Relaxed point defects in Si3Be3Ni4Cu2 (I4/mmm)

Each is one defect in a periodic cell, named by the atoms that it adds and removes. Nearby atoms may have rearranged, and its site needn't be the most stable one. Unless it was free, the lattice is the bulk crystal's, which may come from another functional.

One interstitial H atom (Be12Cu8HNi16Si12), relaxed in r2SCAN with the lattice free:
49
Lattice="7.6827 7.697 -0.0013 -15.3543 -7.708 0.0053 28.7892 17.3377 8.3001" pbc="T T T"
Ni -9.607 -3.865 1.329
Ni -7.67 -1.955 1.319
Ni -5.742 -0.037 1.342
Ni -1.931 -0.034 1.343
Ni 0.005 1.904 1.33
Ni 1.934 3.833 1.339
Ni -3.837 1.896 1.363
Ni 3.84 5.748 1.543
Si -1.909 1.907 2.616
Si 1.915 1.902 2.634
Be 0.002 3.83 2.636
Si 5.812 5.743 2.647
Be 7.688 7.67 2.639
Si -5.806 -1.95 2.672
Be -3.843 0.01 2.684
Be 3.842 3.795 2.671
Cu -0.01 1.914 4.134
Cu 1.907 3.811 4.138
Cu 3.859 5.739 4.135
Cu 5.778 7.686 4.103
Cu 9.583 7.69 4.141
Cu 11.536 9.619 4.138
Cu 13.451 11.516 4.142
Cu 7.665 5.745 4.172
Be 13.439 9.6 5.641
Be 17.286 13.42 5.592
Be 21.108 13.47 5.632
Si 19.25 15.38 5.604
Si 22.986 15.395 5.624
Be 24.955 17.343 5.599
Si 26.881 19.236 5.638
Si 15.351 11.523 5.658
Ni 9.605 7.681 6.733
Ni 17.278 11.534 6.913
Ni 15.372 13.46 6.931
Ni 19.184 13.47 6.936
Ni 23.048 17.299 6.945
Ni 26.861 17.301 6.933
Ni 28.791 19.236 6.94
Ni 21.116 15.386 6.958
Be 15.358 11.534 8.293
Si 17.277 13.413 8.285
Be 19.2 15.383 8.285
Be 23.027 15.385 8.291
H 24.876 15.39 8.286
Si 21.116 17.313 8.294
Si 24.957 17.354 8.29
Be 26.874 19.233 8.283
Si 28.798 21.153 8.281
